Relaxed surfaces of Sr3Ca3Pd2Rh (P-6)

Miller indices refer to the conventional cell with roughly a = 8.1 Å, c = 4.6 Å. A slab's termination, or an adsorbate's site, needn't be the most stable one. Unless it was free, the lattice is the bulk crystal's, which may come from another functional.

A (0001) slab (9 Ca, 6 Pd, 3 Rh and 9 Sr atoms), relaxed in r2SCAN with the first 9 atoms held:
27
Lattice="8.0062 0 0 -4.0031 6.9336 0 0 0 27.0781" pbc="T T F"
Pd 0 0 12.371
Sr -1.596 2.911 12.371
Sr 2.28 4.096 12.371
Sr -0.684 6.86 12.371
Ca 1.013 1.797 14.707
Pd 4.003 2.311 14.707
Rh 0 4.622 14.707
Ca -2.954 5.158 14.707
Ca 1.941 6.913 14.707
Sr -1.525 2.741 7.63
Sr 2.392 4.242 7.63
Sr -0.867 6.884 7.63
Pd 0 0 8.066
Rh 0 4.622 9.681
Pd 4.003 2.311 9.755
Ca 1.032 1.837 10.039
Ca -2.929 5.121 10.039
Ca 1.896 6.909 10.039
Pd 0 0 17.005
Sr 3.169 0.005 17.033
Sr 6.417 2.742 17.033
Sr 2.423 4.187 17.033
Rh 0 4.622 18.717
Pd 4.003 2.311 19.019
Ca 1.099 2.28 19.756
Ca -2.578 4.841 19.756
Ca 1.479 6.745 19.756

A (11-20) slab (9 Ca, 6 Pd, 3 Rh and 9 Sr atoms), relaxed in r2SCAN with the first 9 atoms held:
27
Lattice="4.6713 0 0 0 13.8671 0 0 0 26.518" pbc="T T F"
Ca 2.336 0.021 11.703
Sr 0 2.837 12.042
Sr 0 10.956 12.17
Sr 0 7.007 13.081
Pd 0 0 13.766
Pd 2.336 4.622 13.766
Rh 2.336 9.245 13.766
Ca 2.336 1.776 14.815
Ca 2.336 12.071 14.779
Ca 2.336 6.94 7.663
Sr 0 3.708 8.243
Sr 0 10.142 8.21
Sr 0 0.1 8.96
Pd 0 6.966 9.576
Pd 2.336 11.542 9.832
Rh 2.336 2.341 9.88
Ca 2.336 5.138 10.727
Ca 2.336 8.702 10.78
Ca 2.336 6.928 15.8
Sr 0 4.059 16.121
Sr 0 9.757 16.081
Rh 2.336 2.53 17.356
Sr 0 0.22 17.529
Pd 2.336 11.339 17.49
Pd 0 6.923 17.76
Ca 2.336 4.865 18.89
Ca 2.336 8.694 18.907

A (10-11) slab (9 Ca, 6 Pd, 3 Rh and 9 Sr atoms), relaxed in r2SCAN with the first 11 atoms held:
27
Lattice="8.0062 0 0 4.0031 8.3603 0 0 0 26.6589" pbc="T T F"
Sr 6.283 0.257 11.211
Ca 5.944 3.898 11.574
Sr 6.411 7.634 11.873
Ca 9.056 2.442 12.555
Rh 4.003 1.998 12.854
Sr 3.319 5.159 13.541
Pd 8.006 5.22 13.499
Pd 8.006 0.081 14.145
Ca 9.019 8.015 14.433
Sr 6.283 2.867 15.085
Ca 5.944 6.508 15.448
Ca 9.211 7.843 7.376
Sr 6.392 4.788 8.047
Ca 4.897 8.281 8.494
Rh 7.51 7.427 9.2
Sr 3.372 2.356 9.674
Pd 8.01 2.556 9.851
Pd 4.173 5.827 10.165
Ca 9.189 5.324 10.32
Sr 2.335 1.83 15.704
Rh 4.172 4.703 16.725
Ca 9.298 5.074 16.774
Pd 8.043 7.862 17.128
Sr 11.311 8.102 17.435
Pd 7.451 2.932 17.817
Ca 4.587 2.347 18.361
Sr 6.282 5.603 18.844

A (12-30) slab (12 Ca, 8 Pd, 4 Rh and 12 Sr atoms), relaxed in r2SCAN with the first 14 atoms held:
36
Lattice="4.6713 0 0 0 21.1824 0 0 0 25.6131" pbc="T T F"
Pd 0 7.565 11.337
Sr 0 17.591 11.73
Ca 2.336 14.761 11.929
Sr 0 0.7 11.962
Ca 2.336 9.507 12.032
Rh 2.336 3.026 12.211
Ca 2.336 5.992 12.672
Sr 0 11.97 12.941
Pd 2.336 19.669 13.084
Pd 0 15.13 13.958
Sr 0 3.974 14.35
Ca 2.336 1.144 14.549
Sr 0 8.265 14.582
Ca 2.336 17.072 14.653
Sr 0 17.928 7.837
Pd 2.336 4.42 8.562
Ca 2.336 1.627 8.75
Sr 0 14.439 9.144
Pd 0 20.932 9.098
Sr 0 10.455 9.249
Ca 2.336 7.067 9.263
Rh 2.336 16.698 9.692
Ca 2.336 19.57 10.12
Sr 0 4.188 10.412
Pd 2.336 12.095 10.583
Rh 2.336 10.474 15.158
Ca 2.336 13.656 15.397
Sr 0 19.75 15.371
Pd 2.336 5.934 15.497
Pd 0 1.604 16.52
Sr 0 11.167 16.941
Rh 2.336 18.579 16.877
Ca 2.336 3.574 17.327
Ca 2.336 8.073 17.316
Sr 0 16.894 17.759
Ca 2.336 21.073 18.032
